Relaxed surfaces of LiNi3Ga4 (Im-3m)

Miller indices refer to the conventional cell with roughly a = 5.8 Å. A slab's termination, or an adsorbate's site, needn't be the most stable one. Unless it was free, the lattice is the bulk crystal's, which may come from another functional.

A (110) slab (12 Ga, 3 Li and 9 Ni atoms), relaxed in r2SCAN with the first 8 atoms held:
24
Lattice="5.0158 0 0 -1.6719 4.7289 0 0 0 24.2985" pbc="T T F"
Li 0 0 11.125
Ga 2.508 0 11.125
Ga -0.836 2.364 11.125
Ni 1.672 2.364 11.125
Ga 0.836 1.182 13.173
Ni 3.344 1.182 13.173
Ni 0 3.547 13.173
Ga 2.508 3.547 13.173
Li 1.672 2.364 5.942
Ni 0 0 7.096
Ga 2.508 0 7.052
Ga -0.836 2.364 7.052
Ga 0.893 1.263 8.932
Ga 2.451 3.466 8.932
Ni 3.396 1.146 9.183
Ni -0.052 3.583 9.183
Ni 0 0 15.15
Ga 2.508 0 15.218
Ga -0.836 2.364 15.218
Li 1.672 2.364 15.333
Ni 3.336 1.188 17.148
Ni 0.008 3.541 17.148
Ga 0.816 1.154 17.476
Ga 2.528 3.575 17.476

A (211) slab (20 Ga, 5 Li and 15 Ni atoms), relaxed in r2SCAN:
40
Lattice="5.0158 0 0 0 8.1908 0 0 0 25.8824" pbc="T T F"
Li 3.308 7.666 7.062
Ga 2.547 2.166 7.16
Ni 5.008 2.103 7.374
Ga 0.911 4.206 7.992
Ga 0.845 0.052 8.213
Ni 3.423 4.089 8.381
Ni 1.741 6.144 9.226
Ga 4.23 6.238 9.217
Ga 4.109 1.931 9.48
Ni 1.619 2.061 9.603
Li 0.001 4.124 10.447
Ga 2.583 8.148 10.419
Ga 2.497 4.155 10.584
Ni 0.09 8.15 10.662
Ga 0.875 6.134 11.718
Ni 3.393 6.191 11.717
Ga 0.779 2.091 11.802
Ni 3.283 2.086 11.786
Li 1.672 0.012 12.941
Ga 4.18 0.024 12.941
Ni 1.672 4.149 12.941
Ga 4.18 4.159 12.941
Ni 0.061 2.086 14.096
Ga 2.565 2.091 14.08
Ga 2.469 6.134 14.165
Ni 4.966 6.191 14.166
Ni 3.254 8.15 15.22
Ga 0.847 4.155 15.299
Li 3.343 4.124 15.436
Ga 0.761 8.148 15.464
Ni 1.725 2.061 16.279
Ga 4.25 1.931 16.402
Ni 1.603 6.144 16.656
Ga 4.129 6.238 16.665
Ni 4.937 4.089 17.501
Ga 2.499 0.052 17.67
Ga 2.433 4.206 17.89
Ni 3.352 2.103 18.508
Ga 0.797 2.166 18.722
Li 0.035 7.666 18.82

A (321) slab (28 Ga, 7 Li and 21 Ni atoms), relaxed in r2SCAN with the first 24 atoms held:
56
Lattice="5.0158 0 0 -1.6719 12.5116 0 0 0 24.1214" pbc="T T F"
Ga 0.836 3.128 10.126
Ni 3.344 3.128 10.126
Ni 0 9.384 10.126
Ga 2.508 9.384 10.126
Ni 1.672 0.894 10.9
Ga 4.18 0.894 10.9
Ga 0.836 7.149 10.9
Li 3.344 7.149 10.9
Ni 1.672 4.915 11.674
Ga 4.18 4.915 11.674
Ga 0.836 11.171 11.674
Ni 3.344 11.171 11.674
Li 0 2.681 12.448
Ga 2.508 2.681 12.448
Ga -0.836 8.937 12.448
Ni 1.672 8.937 12.448
Ga 0.836 0.447 13.222
Ni 3.344 0.447 13.222
Ni 0 6.703 13.222
Ga 2.508 6.703 13.222
Ga 0.836 4.468 13.996
Ni 3.344 4.468 13.996
Li 0 10.724 13.996
Ga 2.508 10.724 13.996
Li 1.66 3.24 6.589
Ga 2.514 12.046 7.023
Ga 0.881 5.835 7.118
Ni 3.317 5.7 7.306
Ni -0.05 11.994 7.318
Ga 0.876 9.793 7.608
Ga 4.206 3.585 7.809
Ni 3.385 9.908 7.968
Ga -0.737 7.666 8.286
Ga 2.503 1.41 8.449
Ni 0.019 1.414 8.545
Ni 1.803 7.695 8.538
Li 1.599 11.621 9.315
Ga 2.368 5.281 9.356
Ni -0.128 5.424 9.476
Ga -0.894 11.655 9.451
Ni 1.586 2.214 14.591
Ga 0.945 8.369 14.722
Ni 3.42 8.467 14.661
Ga 4.042 2.156 14.899
Ni 3.203 12.445 15.534
Ga -0.829 6.257 15.661
Ga 2.404 0.062 15.815
Ni -0.103 3.981 16.148
Ni 1.558 10.301 16.13
Ga 2.412 4.033 16.285
Ga -0.94 10.407 16.495
Ni -0.057 8.24 16.798
Ga 0.872 1.875 16.958
Ga 2.436 8.201 17.065
Li 3.448 1.81 17.746
Li 0.863 5.905 17.754

A (111) slab (28 Ga, 7 Li and 21 Ni atoms), relaxed in r2SCAN with the first 24 atoms held:
56
Lattice="8.1908 0 0 4.0954 7.0934 0 0 0 26.5995" pbc="T T F"
Ga 0 0 11.21
Ga 4.095 0 11.21
Ga 2.048 3.547 11.21
Ga 6.143 3.547 11.21
Ni 2.048 1.182 12.046
Ni 6.143 1.182 12.046
Ni 4.095 4.729 12.046
Li 8.191 4.729 12.046
Ga 4.095 2.364 12.882
Ga 8.191 2.364 12.882
Ga 6.143 5.911 12.882
Ga 10.238 5.911 12.882
Li 0 0 13.718
Ni 4.095 0 13.718
Ni 2.048 3.547 13.718
Ni 6.143 3.547 13.718
Ga 2.048 1.182 14.554
Ga 6.143 1.182 14.554
Ga 4.095 4.729 14.554
Ga 8.191 4.729 14.554
Li 4.095 2.364 15.39
Ni 8.191 2.364 15.39
Ni 6.143 5.911 15.39
Ni 10.238 5.911 15.39
Ni 4.095 4.657 7.445
Li 8.191 0.777 7.504
Ga 4.095 2.309 7.83
Ga 6.116 5.832 7.877
Ga 10.265 5.832 7.877
Ni 8.191 7.065 8.787
Ni 2.149 3.533 8.86
Ni 6.042 3.533 8.86
Ga 8.191 4.633 9.205
Ga 1.994 1.122 9.388
Ga 6.197 1.122 9.388
Ga 4.095 4.885 9.679
Ni 8.191 2.355 10.189
Li 4.095 2.338 10.336
Ni 6.222 5.907 10.47
Ni 10.16 5.907 10.47
Ga 6.247 3.589 16.165
Ga 10.135 3.589 16.165
Ga 8.191 6.942 16.399
Ga 4.095 7.085 16.418
Ni 4.095 4.66 16.87
Ni 2.053 1.135 17.054
Ni 6.138 1.135 17.054
Ga 8.191 2.553 17.895
Ga 6.096 5.845 17.917
Ga 10.286 5.845 17.917
Ga 4.095 2.098 18.021
Ni 2.177 3.47 18.439
Ni 6.014 3.47 18.439
Li 8.191 0.3 19.259
Ga 4.095 4.524 19.42
Li 8.191 4.755 19.438
